Relaxed surfaces of MgSb2O6 (P-31m)

Miller indices refer to the conventional cell with roughly a = 5.2 Å, c = 4.5 Å. A slab's termination, or an adsorbate's site, needn't be the most stable one. Unless it was free, the lattice is the bulk crystal's, which may come from another functional.

A (0001) slab (6 Mg, 36 O and 12 Sb atoms), relaxed in r2SCAN:
54
Lattice="5.1747 0 0 0 8.9628 0 0 0 27.9133" pbc="T T F"
Mg 0.027 0 7.997
O 1.924 0 8.313
O 4.209 1.615 8.322
O 1.59 2.723 8.295
O 4.513 4.481 8.323
O 1.59 6.24 8.295
O 4.209 7.348 8.322
Sb 0.013 3.02 9.388
Sb 0.013 5.942 9.388
Sb 2.57 1.526 9.45
Sb 2.57 7.437 9.45
O 3.388 0 10.453
O 0.851 1.511 10.473
O 3.503 2.925 10.483
O 0.828 4.481 10.497
O 3.503 6.038 10.483
O 0.851 7.451 10.473
Mg 5.168 0 11.73
Mg 2.595 4.481 11.67
O 1.82 0 12.899
O 4.261 1.568 12.895
O 1.681 2.897 12.883
O 4.404 4.481 12.88
O 1.681 6.065 12.883
O 4.261 7.395 12.895
Sb 0.001 2.988 13.944
Sb 0.001 5.975 13.944
Sb 2.586 1.494 13.969
Sb 2.586 7.469 13.969
O 3.358 0 15.034
O 0.906 1.584 15.031
O 3.501 2.914 15.019
O 0.767 4.481 15.015
O 3.501 6.049 15.019
O 0.906 7.379 15.031
Mg 5.167 0 16.243
Mg 2.594 4.481 16.183
O 1.76 0 17.416
O 4.259 1.557 17.431
O 1.736 2.97 17.44
O 1.736 5.993 17.44
O 4.259 7.406 17.431
O 4.374 4.481 17.46
Sb 2.575 1.461 18.525
Sb 0.018 2.956 18.463
Sb 0.018 6.007 18.463
Sb 2.575 7.502 18.525
O 3.249 0 19.59
O 0.997 1.758 19.618
O 3.553 2.866 19.592
O 0.663 4.481 19.6
O 3.553 6.097 19.592
O 0.997 7.204 19.618
Mg 2.56 4.481 19.916

A (0001) slab (3 Mg, 18 O and 6 Sb atoms), relaxed in r2SCAN with the first 9 atoms held:
27
Lattice="5.1747 0 0 -2.5873 4.4814 0 0 0 26.714" pbc="T T F"
O 1.816 0 11.691
O -0.908 1.573 11.691
O 1.679 2.909 11.691
Sb 2.587 1.494 12.757
Sb 0 2.988 12.757
O 3.359 0 13.824
O 0.908 1.573 13.824
O -1.679 2.909 13.824
Mg 0 0 15.023
O 1.877 0 7.125
O -0.939 1.626 7.125
O 1.649 2.855 7.125
Sb 2.587 1.494 8.145
Sb 0 2.988 8.145
O 3.364 0 9.285
O 0.905 1.568 9.285
O -1.682 2.913 9.285
Mg 0 0 10.252
O 1.592 0 16.514
O -0.796 1.379 16.514
O 1.791 3.103 16.514
Sb 2.587 1.494 17.452
Sb 0 2.988 17.452
Mg 0 0 18.137
O 3.26 0 18.601
O 0.957 1.658 18.601
O -1.63 2.823 18.601
